Relaxed structures: I41/amd YSi2(001) on Pm-3m SrTiO3(100)

1 cell of YSi2(001) on 1 of SrTiO3(100), with [100] along [010]; the film is strained by −1.3% and −1.3% in the plane and +1.9% along its normal. The learned potential PET-MAD placed the film on the substrate, for up to three pairs of terminations. DFT then relaxed up to 6 Å on each side of the interface, with the rest of the substrate held and the rest of the film rigid, and the same atoms of each slab alone.

The strained slab of I41/amd YSi2(001) alone (8 Si and 4 Y atoms), relaxed in r2SCAN+rVV10:
12
Lattice="3.902 0 0 0 3.902 0 0 0 26.88" pbc="T T F"
Si 0 1.958 6.829
Y 1.951 0.007 7.935
Si 0 1.958 9.109
Si 1.952 1.958 10.422
Y 0.002 0.007 11.64
Si 1.952 1.958 12.786
Si 1.957 0.009 14.083
Y 0.005 1.96 15.212
Si 1.953 0.009 16.412
Si 0 0.009 17.692
Y 1.95 1.958 18.874
Si 3.898 0.005 19.986

The interface (15 O, 8 Si, 5 Sr, 5 Ti and 4 Y atoms), relaxed in r2SCAN+rVV10:
37
Lattice="3.902 0 0 0 3.902 0 0 0 46.08" pbc="T T F"
O 1.989 0.035 6.617
O 0.046 1.979 6.623
Ti 1.89 1.905 6.711
Sr 3.867 3.886 8.451
O 1.97 1.957 8.552
O 1.979 0.001 10.503
Ti 1.908 1.948 10.519
O 0.022 1.952 10.502
Sr 0 0 12.441
O 1.951 1.951 12.441
O 1.951 0 14.392
O 0 1.951 14.392
Ti 1.951 1.951 14.392
Sr 0 0 16.343
O 1.951 1.951 16.343
O 1.951 0 18.294
O 0 1.951 18.294
Ti 1.951 1.951 18.294
Sr 0.001 3.901 20.199
O 1.951 1.951 20.265
O 1.952 0.001 22.236
O 0.001 1.952 22.231
Ti 1.952 1.951 22.178
Sr 0.001 0.001 23.993
O 1.952 1.952 24.235
Si 1.954 1.952 25.993
Y 0.004 0.001 27.566
Si 1.956 1.952 28.56
Si 0.005 1.952 29.924
Y 1.956 0.002 31.146
Si 0.004 1.953 32.293
Si 0.01 0.003 33.591
Y 1.96 1.955 34.72
Si 0.006 0.004 35.92
Si 1.955 0.004 37.199
Y 0.003 1.952 38.381
Si 1.951 3.902 39.493
